Monoclinic Li2Ba2ZrSe5 from first principles

This crystal was built from Li2Ba2ZrS5 (C2/m; itself a constructed crystal) by replacing S by Se.

The geometry is from r2SCAN (our DFT code, 500 eV cutoff) under symmetry constraints. Single-point runs followed with the hybrid HSE06 (our DFT code). Values from PBEsol (our DFT code) follow a separate relaxation.

Computing times, on virtual CPUs of a shared AMD EPYC server
Method | k-points | One run
r2SCAN (our DFT code) | 6×6×6 | 2.4 min on 1 CPU
PBEsol (our DFT code) | 6×6×6 | 99 s on 1 CPU
rSCAN (VASP) | 6×6×6 | not given
HSE06 (our DFT code) | 4×4×4 | 88 s on 2 CPUs
DD-r2SCANH (VASP) | 4×4×4 | not given
One run is the wall time to compute the 10-atom cell from scratch, at fixed geometry with those k-points, plus any analysis of its bands, orbitals and charges, which differs between methods. One run of DD-r2SCANH (VASP) leaves out the run for its permittivity.

data_Li2Ba2ZrSe5
_symmetry_space_group_name_H-M 'C2/m'
_symmetry_Int_Tables_number 12
_cell_length_a 14.169
_cell_length_b 4.198
_cell_length_c 10.179
_cell_angle_alpha 90
_cell_angle_beta 118.58
_cell_angle_gamma 90
loop_
_atom_site_label
_atom_site_fract_x
_atom_site_fract_y
_atom_site_fract_z
Li1 0.5702 0 0.3194
Se1 0 0.5 0.5
Se2 0.1536 0 0.285
Se3 0.3962 0 0.0598
Zr1 0 0 0
Ba1 0.1725 0 0.7246

Ba has 7 Se at 3.20 to 3.50 Å; Li has 4 Se at 2.47 to 2.61 Å; Zr has 6 Se at 2.67 to 2.79 Å.

Band gap (eV): r2SCAN gives 0.99, HSE06 gives 1.43, PBEsol gives 0.49
Formation energy (eV/atom): r2SCAN gives −1.880, PBEsol gives −1.631
Volume per atom (Å³): r2SCAN gives 26.58, PBEsol gives 25.45
Bulk modulus (GPa): PBEsol gives 38
Harmonic-mean electron mass (m_e): r2SCAN gives 0.523, PBEsol gives 0.435
Harmonic-mean hole mass (m_e): r2SCAN gives 0.55, PBEsol gives 0.48

In r2SCAN the gap is indirect; the valence edge is mainly Se p; the conduction edge is mainly Zr d. The hybrid DD-r2SCANH in the program VASP disagrees on the band gap, giving 1.87 eV.

At 0 K, r2SCAN finds a vibration that is very soft or unstable.